Relaxed surfaces of ZnFe9 (P4/mmm)

Miller indices refer to the conventional cell with roughly a = 2.9 Å, c = 14.2 Å. A slab's termination, or an adsorbate's site, needn't be the most stable one. Unless it was free, the lattice is the bulk crystal's, which may come from another functional.

A (001) slab (9 Fe and 1 Zn atoms, net moment 22 μB), relaxed in RPBE with the first 5 atoms held:
10
Lattice="2.91 0 0 0 2.91 0 0 0 26.9588" pbc="T T F"
Fe 1.455 1.455 5.806
Fe 0 0 7.156
Fe 1.455 1.455 8.615
Fe 0 0 10.035
Fe 1.455 1.455 11.447
Fe 0 0 12.862
Fe 1.455 1.455 14.288
Fe 0 0 15.707
Fe 1.455 1.455 17.097
Zn 0 0 18.596

A (001) slab with H added as an adsorbate (45 Fe, 1 H and 5 Zn atoms, net moment 109.3 μB), relaxed in RPBE with the first 25 atoms held:
51
Lattice="2.91 5.8201 0 -5.8201 2.91 0 0 0 26.9588" pbc="T T F"
Zn 0 0 5.877
Zn -2.91 2.91 5.877
Zn 0 2.91 5.877
Zn -2.91 5.82 5.877
Zn 0 5.82 5.877
Fe -1.455 1.455 7.375
Fe -4.365 4.365 7.375
Fe -1.455 4.365 7.375
Fe 1.455 4.365 7.375
Fe -1.455 7.275 7.375
Fe 0 0 8.763
Fe -2.91 2.91 8.763
Fe 0 2.91 8.763
Fe -2.91 5.82 8.763
Fe 0 5.82 8.763
Fe -1.455 1.455 10.181
Fe -4.365 4.365 10.181
Fe -1.455 4.365 10.181
Fe 1.455 4.365 10.181
Fe -1.455 7.275 10.181
Fe 0 0 11.598
Fe -2.91 2.91 11.598
Fe 0 2.91 11.598
Fe -2.91 5.82 11.598
Fe 0 5.82 11.598
Fe -1.453 1.454 13.012
Fe -4.366 4.364 13.012
Fe -1.455 4.365 13.01
Fe 1.456 4.367 13.012
Fe -1.457 7.276 13.012
Fe 0 0 14.436
Fe -2.91 2.908 14.431
Fe 0.002 2.91 14.431
Fe -2.912 5.82 14.431
Fe 0 5.822 14.431
Fe -1.449 1.45 15.849
Fe -4.37 4.359 15.849
Fe -1.455 4.365 15.84
Fe 1.46 4.371 15.849
Fe -1.461 7.28 15.849
Fe 0 0 17.344
Fe -2.895 2.909 17.302
Fe 0.001 2.925 17.302
Fe -2.911 5.805 17.302
Fe -0.015 5.821 17.302
Fe -1.484 1.484 18.655
Fe 1.427 4.336 18.655
Fe -4.337 4.394 18.655
Fe -1.455 4.365 18.676
Fe -1.426 7.247 18.655
H 0 0 19.068

A (001) slab with N added as an adsorbate (45 Fe, 1 N and 5 Zn atoms, net moment 106.8 μB), relaxed in RPBE with the first 25 atoms held:
51
Lattice="2.91 5.8201 0 -5.8201 2.91 0 0 0 26.9588" pbc="T T F"
Zn 0 0 5.877
Zn -2.91 2.91 5.877
Zn 0 2.91 5.877
Zn -2.91 5.82 5.877
Zn 0 5.82 5.877
Fe -1.455 1.455 7.375
Fe -4.365 4.365 7.375
Fe -1.455 4.365 7.375
Fe 1.455 4.365 7.375
Fe -1.455 7.275 7.375
Fe 0 0 8.763
Fe -2.91 2.91 8.763
Fe 0 2.91 8.763
Fe -2.91 5.82 8.763
Fe 0 5.82 8.763
Fe -1.455 1.455 10.181
Fe -4.365 4.365 10.181
Fe -1.455 4.365 10.181
Fe 1.455 4.365 10.181
Fe -1.455 7.275 10.181
Fe 0 0 11.598
Fe -2.91 2.91 11.598
Fe 0 2.91 11.598
Fe -2.91 5.82 11.598
Fe 0 5.82 11.598
Fe -1.454 1.456 13.01
Fe -4.363 4.365 13.01
Fe -1.455 4.365 13.011
Fe 1.454 4.365 13.01
Fe -1.455 7.274 13.01
Fe -5.819 2.91 14.406
Fe -2.908 2.91 14.426
Fe 0.001 2.911 14.426
Fe -2.909 5.818 14.426
Fe -0.001 5.82 14.426
Fe -1.463 1.465 15.833
Fe -4.353 4.373 15.833
Fe 1.445 4.356 15.834
Fe -1.446 7.264 15.834
Fe -1.454 4.364 15.858
Fe -5.819 2.91 17.124
Fe -2.888 2.899 17.315
Fe 0.012 2.93 17.315
Fe -2.92 5.799 17.314
Fe -0.02 5.83 17.314
Fe -1.389 1.351 18.677
Fe -4.467 4.299 18.677
Fe -1.454 4.365 18.672
Fe 1.56 4.43 18.677
Fe -1.52 7.378 18.677
N 0.001 0 19.073

A (001) slab (45 Fe and 5 Zn atoms, net moment 109.5 μB), relaxed in RPBE with the first 25 atoms held:
50
Lattice="2.91 5.8201 0 -5.8201 2.91 0 0 0 26.9588" pbc="T T F"
Zn 0 0 5.877
Zn -2.91 2.91 5.877
Zn 0 2.91 5.877
Zn -2.91 5.82 5.877
Zn 0 5.82 5.877
Fe -1.455 1.455 7.375
Fe -4.365 4.365 7.375
Fe -1.455 4.365 7.375
Fe 1.455 4.365 7.375
Fe -1.455 7.275 7.375
Fe 0 0 8.763
Fe -2.91 2.91 8.763
Fe 0 2.91 8.763
Fe -2.91 5.82 8.763
Fe 0 5.82 8.763
Fe -1.455 1.455 10.181
Fe -4.365 4.365 10.181
Fe -1.455 4.365 10.181
Fe 1.455 4.365 10.181
Fe -1.455 7.275 10.181
Fe 0 0 11.598
Fe -2.91 2.91 11.598
Fe 0 2.91 11.598
Fe -2.91 5.82 11.598
Fe 0 5.82 11.598
Fe -1.455 1.455 13.011
Fe -4.365 4.365 13.011
Fe -1.455 4.365 13.011
Fe 1.455 4.365 13.011
Fe -1.454 7.275 13.011
Fe -5.819 2.91 14.43
Fe -2.91 2.91 14.429
Fe 0.001 2.91 14.429
Fe -2.909 5.82 14.429
Fe 0 5.819 14.429
Fe -1.455 1.455 15.846
Fe -4.364 4.365 15.846
Fe -1.454 4.364 15.846
Fe 1.455 4.364 15.846
Fe -1.454 7.274 15.846
Fe -5.819 2.91 17.301
Fe -2.908 2.91 17.305
Fe 0.001 2.91 17.305
Fe -2.909 5.819 17.305
Fe 0.001 5.819 17.305
Fe -1.453 1.451 18.654
Fe -4.367 4.363 18.654
Fe -1.454 4.365 18.655
Fe 1.46 4.366 18.654
Fe -1.456 7.278 18.654
